Relaxed crystal structures

Lu2WO6 (P2/c), relaxed in r2SCAN+U:
{"group": "P2/c", "cell": {"a": 7.537, "b": 5.26, "c": 11.201, "beta": 104.78}, "sites": [["Lu", "2e", 0, 0.1839, 0.25], ["Lu", "2f", 0.5, 0.2399, 0.25], ["Lu", "4g", 0.2961, 0.3166, 0.9214], ["W", "4g", 0.2212, 0.2436, 0.6132], ["O", "4g", 0.0121, 0.1411, 0.8863], ["O", "4g", 0.1326, 0.3474, 0.4498], ["O", "4g", 0.2104, 0.4827, 0.2289], ["O", "4g", 0.2896, 0.0365, 0.7742], ["O", "4g", 0.3475, 0.0337, 0.0696], ["O", "4g", 0.4397, 0.4582, 0.6041]]}

Bi3W2SbO12 (P1), relaxed in r2SCAN+U:
{"group": "P1", "cell": {"a": 5.453, "b": 5.504, "c": 8.786, "alpha": 108.61, "beta": 90.01, "gamma": 90.6}, "sites": [["Bi", "1a", 0, 0, 0], ["Bi", "1a", 0.0546, 0.3587, 0.6877], ["Bi", "1a", 0.5021, 0.8537, 0.6864], ["W", "1a", 0.0222, 0.7258, 0.3407], ["W", "1a", 0.5269, 0.2277, 0.3394], ["Sb", "1a", 0.5625, 0.4895, 0.9881], ["O", "1a", 0.1048, 0.9018, 0.555], ["O", "1a", 0.2445, 0.7299, 0.8313], ["O", "1a", 0.2415, 0.4755, 0.3038], ["O", "1a", 0.2958, 0.9807, 0.3018], ["O", "1a", 0.3112, 0.234, 0.8369], ["O", "1a", 0.4453, 0.4007, 0.5545], ["O", "1a", 0.5943, 0.1969, 0.1245], ["O", "1a", 0.7472, 0.7131, 0.8469], ["O", "1a", 0.7882, 0.0589, 0.3772], ["O", "1a", 0.754, 0.5612, 0.3811], ["O", "1a", 0.7989, 0.2269, 0.8523], ["O", "1a", 0.9503, 0.687, 0.1254]]}

AgTaWO6 (R3), relaxed in r2SCAN+U:
{"group": "R3", "cell": {"a": 5.445, "c": 13.556}, "sites": [["Ag", "3a", 0, 0, 0], ["Ta", "3a", 0, 0, 0.2568], ["W", "3a", 0, 0, 0.7558], ["O", "9b", 0.0035, 0.4621, 0.4923], ["O", "9b", 0.1179, 0.7776, 0.329]]}

AgTaWO6 (Ima2), relaxed in r2SCAN+U:
{"group": "Ima2", "cell": {"a": 7.339, "b": 10.229, "c": 7.409}, "sites": [["Ta", "4a", 0, 0, 0], ["W", "4b", 0.25, 0.2322, 0.2929], ["Ag", "4b", 0.25, 0.7547, 0.2548], ["O", "4b", 0.25, 0.9269, 0.0141], ["O", "4b", 0.25, 0.313, 0.0234], ["O", "8c", 0.0664, 0.1251, 0.2037], ["O", "8c", 0.0675, 0.1315, 0.8291]]}
